Relaxed structures: R32 Ni3S2(10-11) on Fm-3m ZrN(100)

5 cells of Ni3S2(10-11) on 8 of ZrN(100), with [11-2-3] along [001]; the film is strained by +2.4% and +1.4% in the plane and −1.8% along its normal. The learned potential PET-MAD placed the film on the substrate, for up to three pairs of terminations. DFT then relaxed up to 6 Å on each side of the interface, with the rest of the substrate held and the rest of the film rigid, and the same atoms of each slab alone.

The strained slab of R32 Ni3S2(10-11) alone (45 Ni and 30 S atoms), relaxed in r2SCAN+rVV10:
75
Lattice="6.4773 6.4773 0 -6.4773 6.4773 0 0 0 23.04" pbc="T T F"
S 2.887 3.705 6.562
S -0.999 5.001 6.562
S -4.886 6.296 6.562
S 4.182 7.592 6.563
S 0.296 8.887 6.562
Ni 1.451 2.014 6.69
Ni -2.436 3.31 6.69
Ni 2.746 5.9 6.69
Ni -1.14 7.196 6.69
Ni 0.155 11.082 6.69
Ni -0.31 0.511 7.529
Ni 0.985 4.397 7.529
Ni -2.901 5.692 7.529
Ni 2.281 8.284 7.53
Ni -1.606 9.579 7.529
S 0.351 2.477 8.522
S -3.536 3.772 8.522
S 1.646 6.363 8.522
S -2.24 7.658 8.522
S -0.945 11.545 8.522
Ni 2.674 2.807 8.619
Ni -1.212 4.103 8.619
Ni -5.098 5.398 8.619
Ni 3.97 6.694 8.619
Ni 0.083 7.989 8.619
Ni 1.274 2.114 10.508
Ni -2.613 3.409 10.508
Ni 2.569 6 10.508
Ni -1.317 7.296 10.508
Ni -0.022 11.182 10.508
S 2.887 3.772 10.574
S -0.999 5.067 10.574
S -4.886 6.363 10.574
S 4.183 7.658 10.574
S 0.296 8.954 10.574
Ni -0.353 0.521 11.522
Ni 0.942 4.407 11.522
Ni -2.944 5.703 11.522
Ni 2.237 8.294 11.522
Ni -1.649 9.589 11.522
S 0.275 2.465 12.466
Ni 2.571 2.767 12.53
S -3.611 3.76 12.466
Ni -1.316 4.063 12.53
Ni -5.202 5.358 12.53
S 1.571 6.351 12.466
Ni 3.866 6.654 12.53
S -2.316 7.647 12.466
Ni -0.02 7.949 12.53
S -1.02 11.533 12.466
Ni 1.172 2.074 14.42
Ni -2.714 3.369 14.42
Ni 2.468 5.96 14.42
Ni -1.419 7.256 14.42
Ni -0.123 11.142 14.42
S 2.834 3.717 14.507
S -1.053 5.012 14.507
S -4.939 6.308 14.507
S 4.129 7.603 14.507
S 0.243 8.899 14.507
Ni -0.371 0.479 15.508
Ni 0.924 4.365 15.508
Ni -2.962 5.66 15.508
Ni 2.22 8.252 15.508
Ni -1.667 9.547 15.508
Ni 2.55 2.557 16.342
Ni -1.336 3.853 16.342
Ni 3.846 6.444 16.342
Ni -0.041 7.739 16.342
Ni 1.255 11.625 16.342
S 0.331 2.435 16.462
S -3.555 3.731 16.462
S 1.626 6.322 16.462
S -2.26 7.617 16.462
S -0.965 11.504 16.462
